Relaxed structures: amorphous Sb50Ge10Te40

A learned potential made each cell by melting and quenching, and DFT then relaxed it at 0 K.

A cell of the glass, with its volume free (10 Ge, 50 Sb and 40 Te atoms), relaxed in r2SCAN+rVV10:
100
Lattice="15.0216 0 0 0 15.0216 0 0 0 15.0216" pbc="T T T"
Sb 12.956 12.307 0.053
Sb 8.308 4.149 0.461
Sb 12.792 9.367 0.504
Sb 8.707 9.166 0.611
Te 1.946 0.628 0.732
Ge 1.459 13.031 0.711
Te 8.109 14.302 0.717
Sb 11.115 4.832 0.816
Ge 0.763 6.723 0.987
Sb 3.454 7.042 1.17
Sb 13.504 0.9 1.252
Sb 3.986 12.371 1.299
Te 4.259 4.349 1.489
Sb 9.128 1.68 1.823
Ge 13.938 3.487 1.935
Sb 10.277 11.145 2.125
Te 14.63 12.16 2.388
Sb 7.405 5.632 2.8
Te 9.742 7.234 2.862
Te 14.164 7.199 3.145
Te 5.016 1.393 3.223
Sb 6.614 13.642 3.17
Te 6.369 9.362 3.259
Ge 3.838 10.333 3.494
Sb 11.953 0.957 3.648
Sb 11.336 3.912 3.571
Te 1.01 3.783 3.748
Ge 8.032 11.334 3.694
Sb 12.194 9.942 3.992
Sb 1.859 1.091 4.32
Sb 8.563 3.682 4.561
Te 2.897 7.926 4.7
Ge 12.625 5.885 4.93
Sb 4.58 5.661 4.955
Sb 14.227 0.122 5.167
Te 8.218 14.759 5.204
Sb 11.13 12.344 5.313
Sb 4.57 12.116 5.407
Sb 6.305 1.791 5.638
Sb 10.66 7.953 5.575
Te 0.623 10.603 5.744
Ge 14.3 4.219 5.786
Te 8.921 10.768 6.197
Sb 1.967 13.02 6.157
Te 6.483 6.874 6.68
Te 10.852 1.648 6.79
Sb 8.774 5.253 6.978
Sb 2.183 1.973 7.097
Sb 13.687 1.997 7.243
Sb 4.864 9.94 7.177
Te 0.74 5.838 7.331
Sb 3.32 4.642 7.405
Te 4.448 0.346 7.498
Sb 2.109 9.092 7.647
Te 12.804 12.773 7.573
Te 12.593 8.638 7.959
Sb 11.758 4.896 8.337
Sb 8.629 13.779 8.739
Te 7.671 3.213 8.773
Ge 11.76 10.823 9.103
Sb 2.394 13.139 9.085
Sb 11.292 14.931 9.083
Te 5.479 11.681 9.274
Te 8.519 7.682 9.445
Sb 14.315 4.206 9.661
Te 1.219 10.702 9.821
Sb 9.182 11.15 9.805
Te 0.04 14.622 9.837
Te 4.594 7.406 9.868
Sb 10.216 2.881 10.151
Sb 11.289 7.049 10.21
Te 2.54 3.06 10.633
Sb 5.104 1.435 10.673
Sb 7.165 5.62 11.015
Te 14.332 6.469 11.334
Sb 6.048 9.573 11.273
Te 7.434 14.286 11.272
Te 12.934 10.801 11.417
Sb 2.564 7.873 11.838
Te 13.273 2.559 11.9
Sb 1.108 1.003 12.046
Te 9.833 4.95 12.116
Te 3.642 14.297 12.083
Te 11.437 14.305 12.197
Sb 3.608 10.471 12.531
Sb 10.408 11.645 12.451
Sb 9.245 1.029 12.604
Te 6.225 2.904 12.884
Ge 13.083 4.942 13.222
Te 0.294 12.599 13.43
Te 6.515 7.102 13.516
Ge 3.952 6.44 13.611
Sb 3.649 3.723 13.735
Te 10.758 8.436 13.768
Te 7.316 11.253 14.004
Te 0.242 8.69 14.331
Te 0.341 4.391 14.767
Sb 4.503 14.907 14.796
Sb 11.233 2.037 14.907
Sb 4.971 10.004 14.992

A cell of the glass, with its volume free (10 Ge, 50 Sb and 40 Te atoms), relaxed in r2SCAN+rVV10:
100
Lattice="14.9536 0 0 0 14.9536 0 0 0 14.9536" pbc="T T T"
Te 4.264 0.245 0.237
Te 7.898 12.741 0.164
Sb 12.528 13.828 0.287
Te 5.915 7.536 0.576
Sb 9.866 0.387 0.966
Ge 1.658 0.172 1.126
Sb 9.28 9.935 1.247
Te 1.896 8.815 1.41
Te 11.229 2.944 1.503
Sb 14.592 7.088 1.504
Sb 10.775 7.404 1.678
Te 2.71 4.224 1.932
Sb 11.776 11.349 1.862
Sb 4.063 11.615 1.921
Te 7.092 3.329 2.081
Sb 6.483 13.078 2.611
Sb 5.486 9.267 2.729
Te 13.853 14.863 2.733
Sb 12.889 8.696 3.221
Ge 4.705 1.753 3.267
Sb 8.804 1.587 3.512
Sb 8.316 5.563 3.544
Te 0.144 11.34 3.459
Sb 0.993 5.613 3.647
Sb 7.962 10.797 3.802
Sb 3.078 8.288 3.958
Te 2.916 14.461 4.001
Sb 13.599 3.954 4.136
Sb 10.431 12.585 4.114
Sb 2.743 11.136 4.544
Sb 1.094 1.621 4.643
Te 5.713 5.873 4.553
Sb 11.842 0.217 4.657
Sb 3.276 3.488 5.02
Te 6.564 0.687 5.139
Te 12.479 6.409 5.258
Te 9.555 3.902 5.542
Te 9.084 8.026 5.822
Sb 11.575 10.62 5.879
Sb 14.314 11.515 6.234
Sb 14.855 7.672 6.416
Te 5.488 11.645 6.431
Sb 6.353 7.854 6.474
Ge 13.311 14 6.578
Sb 4.122 14.254 6.699
Sb 6.682 3.177 6.867
Sb 8.317 13.265 6.898
Sb 13.672 3.401 6.951
Sb 0.267 0.849 7.25
Te 10.046 0.685 7.413
Ge 9.679 5.91 7.556
Te 3.893 2.747 7.861
Sb 3.402 5.736 7.883
Te 1.939 13.093 7.987
Te 2.588 8.8 8.072
Sb 0.474 5.382 8.176
Sb 10.226 11.504 8.348
Te 7.03 5.871 8.439
Sb 11.819 13.865 8.846
Sb 4.227 10.956 9.015
Te 6.509 14.181 8.971
Sb 14.257 8.233 9.24
Sb 7.866 1.749 9.279
Te 13.679 11.013 9.518
Te 6.829 9.771 9.557
Te 11.508 7.707 9.774
Sb 1.285 2.253 10.063
Sb 9.73 4.112 10.408
Sb 12.475 5.111 10.508
Ge 3.74 5.575 10.581
Te 13.488 1.888 10.763
Sb 1.166 11.204 10.96
Sb 8.288 12.514 11.035
Te 5.7 2.101 11.223
Te 2.514 0.073 11.453
Sb 8.061 6.203 11.552
Ge 5.798 4.662 11.657
Te 3.587 7.863 11.804
Te 1.718 4.476 11.856
Te 9.834 14.805 11.891
Sb 14.9 13.619 12.142
Sb 6.579 9.098 12.34
Te 9.21 10.295 12.7
Te 12.204 12.043 12.679
Te 0.578 9.101 12.764
Sb 6.186 13.52 12.94
Ge 9.714 3.288 12.966
Te 4.641 11.196 12.983
Te 13.038 5.445 13.349
Ge 13.512 1.103 13.356
Ge 3.225 2.069 13.358
Sb 8.164 1.256 13.725
Sb 11.264 7.781 13.747
Ge 11.945 3.022 13.948
Te 5.188 4.308 14.16
Te 8.828 5.407 14.189
Sb 13.24 9.937 14.225
Sb 3.386 6.53 14.545
Te 0.615 2.263 14.615
Te 0.605 12.922 14.822

A cell of the glass, with its volume free (10 Ge, 50 Sb and 40 Te atoms), relaxed in r2SCAN+rVV10:
100
Lattice="14.981 0 0 0 14.981 0 0 0 14.981" pbc="T T T"
Te 0.409 7.849 0.092
Sb 7.197 14.903 0.051
Sb 14.539 5.004 0.228
Sb 3.434 13.987 0.411
Te 13.177 2.043 0.558
Sb 4.052 3.45 0.612
Sb 9.536 10.642 0.817
Te 9.782 0.667 0.871
Te 6.731 2.736 1.213
Sb 2.929 7.739 1.423
Sb 11.878 12.18 1.574
Sb 8.008 6.096 1.68
Sb 12.268 4.401 1.98
Te 7.5 12.313 2.023
Te 1.301 0.299 2.128
Sb 3.591 10.449 2.276
Sb 12.085 7.739 2.543
Sb 6.192 9.406 2.919
Te 0.346 11.294 3.046
Sb 5.352 14.819 3.029
Sb 9.272 8.342 3.078
Te 1.24 4.871 3.171
Sb 3.398 2.027 3.28
Sb 9.548 13.699 3.4
Sb 5.817 6.607 3.526
Sb 14.238 2.947 3.734
Sb 12.642 10.442 3.719
Ge 0.308 7.427 3.848
Te 9.152 4.598 3.897
Ge 0.613 13.656 4.402
Te 7.58 0.532 4.662
Te 12.945 14.506 4.794
Sb 2.96 10.46 5.103
Te 4.057 13.522 5.231
Te 9.838 11.422 5.289
Te 5.328 3.726 5.423
Sb 8.081 6.765 5.364
Te 13.069 6.778 5.393
Te 2.105 7.779 5.881
Te 1.987 1.656 5.977
Te 5.713 9.783 5.991
Sb 6.653 12.588 6.06
Sb 2.707 4.42 6.21
Sb 14.148 3.51 6.592
Ge 11.924 12.635 6.637
Te 11.289 3.496 6.9
Sb 12.84 9.053 7.111
Te 0.441 11.862 7.207
Te 10.099 14.537 7.287
Sb 14.109 0.709 7.376
Sb 5.345 1.43 7.362
Te 7.967 2.309 7.939
Sb 10.117 6.119 8.057
Sb 0.613 9.139 8.122
Ge 2.845 12.859 8.138
Sb 6.166 5.898 8.395
Te 8.897 8.954 8.571
Te 6.083 13.54 8.727
Sb 11.623 1.39 8.809
Sb 3.428 5.148 8.996
Te 3.775 10.457 8.957
Te 14.771 5.962 9.147
Sb 12.336 7.404 9.427
Sb 8.785 12.824 9.492
Sb 1.361 1.507 9.648
Sb 4.112 2.514 9.86
Sb 7.097 3.8 10.161
Sb 6.551 8.156 10.172
Sb 14.563 12.99 10.183
Te 11.635 11.25 10.298
Sb 2.255 13.944 10.605
Sb 9.695 4.906 10.684
Ge 9.893 9.286 11.077
Te 14.974 10.219 11.133
Ge 2.665 10.048 11.251
Te 9.444 14.961 11.33
Te 13.111 3.316 11.415
Te 7.862 10.99 11.805
Sb 0.376 6.799 11.875
Te 3.758 7.705 11.917
Sb 8.315 6.925 12.222
Sb 6.973 1.128 12.269
Sb 0.573 2.199 12.408
Te 2.069 4.601 12.521
Te 13.413 14.168 12.62
Ge 11.791 12.129 12.786
Sb 12.817 5.8 12.917
Te 6.053 5.201 13.014
Te 5.154 12.846 13.073
Ge 3.371 11.051 13.384
Sb 11.247 2.038 13.459
Sb 9.247 12.68 13.628
Te 3.746 1.367 13.734
Ge 7.742 3.317 13.772
Sb 10.075 4.521 14.257
Ge 4.171 8.838 14.294
Te 1.365 12.384 14.339
Sb 13.212 10.573 14.494
Te 11.441 8.369 14.59
Te 6.692 8.872 14.938

A cell of the glass, with its volume free (10 Ge, 50 Sb and 40 Te atoms), relaxed in r2SCAN+rVV10:
100
Lattice="14.9989 0 0 0 14.9989 0 0 0 14.9989" pbc="T T T"
Sb 11.271 9.247 0.149
Te 13.621 11.943 0.178
Sb 10.182 13.947 0.169
Te 3.27 12.243 0.507
Sb 14.434 14.547 0.725
Sb 0.478 3.063 0.929
Sb 2.046 5.545 0.871
Te 5.885 8.87 0.853
Sb 8.201 0.822 1.103
Te 7.481 12.186 1.067
Sb 6.029 6.101 1.336
Te 12.62 7.107 1.419
Ge 4.077 0.242 1.555
Sb 8.922 6.114 1.77
Sb 14.866 9.325 2.017
Te 5.247 2.686 2.146
Ge 11.29 1.795 2.323
Te 13.064 3.849 2.745
Sb 5.267 11.556 2.81
Te 9.395 8.767 2.907
Sb 0.962 6.899 3.183
Te 1.694 11.245 3.296
Sb 1.664 0.877 3.39
Sb 3.244 8.624 3.544
Te 12.797 14.766 3.462
Te 5.249 14.156 3.811
Sb 3.197 3.366 3.9
Ge 11.614 7.56 3.968
Te 5.226 6.213 4.061
Te 13.159 9.935 4.297
Sb 14.168 2.003 4.744
Te 9.891 4.505 4.777
Te 9.751 12.562 4.943
Sb 8.227 0.271 5.084
Sb 7.492 7.909 5.3
Te 6.138 10.403 5.356
Te 7.526 3.276 5.758
Ge 2.702 0.297 5.852
Sb 0.606 4.697 6.078
Sb 2.608 8.96 6.324
Te 4.334 2.292 6.356
Te 0.605 12.232 6.502
Sb 10.545 1.081 6.728
Sb 13.463 6.477 6.673
Sb 14.674 9.244 6.657
Sb 11.897 13.56 6.719
Sb 11.697 3.819 6.904
Sb 2.927 6.159 6.883
Sb 3.444 12.926 6.929
Te 9.803 9.027 7.027
Sb 8.34 11.661 7.338
Te 6.705 14.369 7.322
Te 0.624 0.96 7.434
Te 6.111 7.225 7.83
Ge 7.945 3.2 8.464
Ge 1.161 3.383 8.455
Te 9.917 4.871 8.93
Sb 12.111 10.297 9.064
Sb 10.503 12.699 9.07
Ge 0.326 12.814 9.098
Sb 8.97 0.709 9.178
Sb 5.564 4.31 9.251
Sb 8.354 8.046 9.407
Sb 13.859 6.449 9.519
Sb 2.628 14.145 9.471
Te 13.444 14.639 9.481
Sb 1.78 6.552 9.563
Te 13.735 3.623 9.691
Te 2.637 9.169 10.014
Te 6.802 10.443 10.065
Te 4.447 2.074 10.812
Sb 14.487 10.929 10.809
Te 10.905 1.379 11.305
Sb 6.772 5.808 11.396
Te 10.571 9.788 11.393
Te 3.663 12.307 11.427
Te 7.216 14.809 11.583
Sb 1.392 2.756 11.738
Sb 12.979 13.132 11.934
Ge 2.138 5.349 11.971
Sb 8.035 3.23 12.234
Sb 9.809 13.879 12.242
Sb 4.087 8.885 12.497
Sb 12.511 8.186 12.694
Sb 7.726 11.246 12.671
Te 10.879 5.886 12.815
Te 0.259 14.64 12.789
Sb 4.437 6.034 13.109
Sb 1.338 11.898 13.236
Sb 5.344 2.909 13.375
Sb 7.245 8.481 13.435
Te 14.087 3.635 13.5
Sb 0.365 6.512 13.707
Ge 5.585 12.495 14.016
Te 2.531 1.812 14.202
Sb 5.968 0.194 14.39
Te 1.953 8.972 14.367
Ge 9.481 7.382 14.477
Te 12.113 1.035 14.792
Te 9.064 3.331 14.91

A cell of the glass, with its volume free (10 Ge, 50 Sb and 40 Te atoms), relaxed in r2SCAN+rVV10:
100
Lattice="14.9394 0 0 0 14.9394 0 0 0 14.9394" pbc="T T T"
Te 8.878 3.482 0.114
Te 13.248 1.712 0.157
Sb 2.907 8.765 0.229
Te 6.952 14.455 0.242
Ge 11.274 14.847 0.22
Sb 11.678 8.583 0.541
Te 12.89 12.663 0.483
Te 4.98 6.273 0.647
Sb 7.455 11.137 0.647
Te 1.475 3.691 1.153
Sb 3.162 13.107 1.295
Te 0.816 14.664 1.579
Sb 12.03 5.525 1.824
Te 8.681 8.225 1.759
Sb 9.141 0.132 1.977
Te 5.135 10.269 1.99
Ge 0.01 9.559 2.179
Te 5.381 2.495 2.533
Ge 12.766 2.941 2.456
Ge 6.181 7.797 2.51
Sb 9.361 12.22 2.608
Sb 3.612 4.774 2.656
Sb 1.304 7.28 2.971
Sb 7.835 4.652 3.117
Te 1.844 11.267 3.23
Ge 12.417 12.482 3.255
Te 12.492 9.735 3.443
Te 12.032 0.663 3.599
Ge 14.934 13.18 3.642
Sb 0.204 3.409 3.662
Sb 10.056 6.428 3.672
Te 4.623 14.2 3.8
Sb 13.863 6.019 4.093
Ge 2.521 1.073 4.234
Te 6.154 6.324 4.769
Te 2.661 8.249 5.31
Te 8.126 0.717 5.426
Ge 8.493 3.299 5.397
Sb 9.835 9.368 5.394
Sb 8.701 12.077 5.43
Sb 6.244 10.598 5.673
Te 11.039 3.999 5.76
Sb 3.897 12.329 5.765
Te 1.001 14.362 5.768
Sb 3.061 4.825 6.152
Sb 14.288 10.075 6.299
Sb 11.565 0.998 6.387
Te 12.091 12.987 6.356
Te 3.652 2.093 6.594
Te 0.339 5.245 7.153
Te 6.831 4.142 7.308
Te 11.791 9.174 7.402
Sb 14.156 1.821 7.546
Sb 0.997 8.002 7.61
Sb 7.889 8.119 7.764
Sb 5.032 13.9 7.958
Sb 7.459 0.733 8.224
Sb 6.39 11.373 8.513
Te 0.451 11.537 8.495
Sb 12.49 4.007 8.631
Sb 8.966 5.53 8.607
Te 4.048 9.72 8.643
Sb 3.604 5.768 8.932
Sb 12.796 12.566 9.043
Te 9.093 13.464 9.139
Te 10.339 2.218 9.311
Sb 2.06 2.023 9.658
Sb 5.725 7.58 9.768
Sb 9.513 9.555 9.766
Sb 2.723 14.141 9.786
Sb 13.16 0.376 9.91
Sb 4.563 3.407 10.244
Sb 11.171 7.238 10.336
Te 13.836 8.174 10.423
Sb 7.5 5.101 11.079
Te 13.864 3.937 11.32
Sb 3.022 10.736 11.434
Te 6.711 0.94 11.471
Sb 1.909 6.532 11.616
Te 0.142 14.284 11.793
Ge 4.498 14.368 11.795
Sb 9.366 2.968 12.031
Te 11.494 11.149 11.985
Sb 8.449 13.618 11.979
Te 7.853 9.328 12.114
Sb 14.21 10.424 12.154
Te 5.485 11.958 12.174
Sb 1.23 1.967 12.492
Sb 4.105 8.26 12.466
Te 10.821 0.158 12.591
Te 3.546 4.414 12.743
Sb 10.928 6.908 13.112
Sb 11.802 4.096 13.248
Sb 8.095 6.749 13.345
Te 3.385 0.509 13.899
Te 1.844 11.309 14.153
Te 0.585 6.953 14.333
Ge 14.192 9.227 14.635
Sb 10.564 11.144 14.642
Sb 6.256 2.358 14.764

A cell of the glass, with its volume free (10 Ge, 50 Sb and 40 Te atoms), relaxed in r2SCAN+rVV10:
100
Lattice="14.8615 0 0 0 14.8615 0 0 0 14.8615" pbc="T T T"
Sb 3.169 10.784 0.105
Ge 7.055 1.75 0.254
Sb 11.617 11.903 0.358
Te 14.194 12.874 0.48
Ge 11.08 3.689 0.553
Te 7.709 11.273 1.062
Sb 5.092 12.798 1.221
Te 2.451 14.514 1.152
Ge 7.505 5.553 1.321
Te 12.009 1.18 1.481
Te 9.238 7.447 1.461
Sb 3.181 6.654 1.695
Te 8.675 3.265 1.894
Sb 0.985 10.447 1.975
Sb 13.231 6.556 2.07
Sb 3.795 1.788 2.423
Te 6.31 0.456 2.606
Sb 6.707 9.008 2.561
Sb 9.723 14.783 2.642
Te 0.675 3.253 2.713
Te 5.68 5.625 3.14
Te 12.599 9.102 3.131
Sb 10.327 11.991 3.282
Sb 2.948 8.962 3.573
Sb 1.994 12.719 3.572
Te 11.459 4.846 3.797
Sb 4.816 11.131 3.784
Sb 13.023 2.242 4.068
Sb 0.374 6.303 4.187
Sb 14.333 14.237 4.153
Te 8.486 8.741 4.862
Ge 1.675 3.113 5.136
Te 3.317 1.005 5.185
Sb 12.587 12.216 5.153
Te 8.297 12.921 5.249
Sb 0.723 8.834 5.541
Te 3.14 5.248 5.587
Sb 6.173 2.639 5.675
Te 10.696 1.464 5.823
Sb 11.662 8.248 5.892
Sb 13.044 5.686 6.024
Te 8.28 4.583 6.218
Te 2.085 11.938 6.448
Te 4.895 8.266 6.581
Ge 8.037 10.654 6.6
Sb 4.778 13.032 6.701
Sb 0.744 14.718 6.779
Te 14.63 2.71 6.864
Sb 10.901 13.675 7.036
Sb 7.126 0.609 7.528
Sb 13.513 9.823 7.643
Sb 4.43 3.775 7.7
Sb 2.314 7.737 7.693
Ge 9.207 2.509 8.006
Sb 5.72 10.585 8.069
Te 10.133 10.753 8.181
Sb 6.631 5.67 8.322
Te 10.283 6.961 8.469
Te 13.553 13.689 8.578
Sb 1.422 10.131 9.049
Sb 11.442 4.44 9.128
Te 3.638 14.124 9.077
Te 14.066 5.794 9.3
Sb 5.445 1.405 9.718
Te 10.273 0.404 10.025
Sb 12.698 8.218 9.982
Sb 12.951 1.149 10.155
Te 7.6 3.807 10.269
Te 7.266 12.542 10.257
Te 1.922 2.787 10.635
Te 6.816 8.313 10.719
Sb 3.371 5.518 10.901
Ge 3.541 10.706 10.955
Sb 10.242 12.19 11.141
Te 0.678 8.402 11.194
Te 13.151 11.588 11.318
Sb 7.23 0.161 11.684
Sb 10.263 5.201 11.734
Sb 4.242 8.228 11.795
Te 1.377 13.889 11.836
Sb 14.264 4.185 12.026
Te 10.006 9.385 12.182
Ge 5.592 11.67 12.176
Sb 5.277 3.927 12.483
Sb 1.432 11.07 12.693
Sb 13.535 14.557 12.742
Te 10.349 2.673 13.012
Sb 2.4 1.447 13.138
Ge 1.574 5.561 13.052
Te 12.52 6.163 13.225
Sb 5.03 14.06 13.261
Sb 7.232 9.733 13.386
Ge 10.757 13.741 13.398
Sb 12.513 9.818 13.457
Te 6.977 5.894 13.633
Te 14.596 2.08 14.166
Te 3.172 4.054 14.692
Te 0.791 7.419 14.847
Sb 4.81 8.396 14.767
Sb 8.613 14.365 14.84
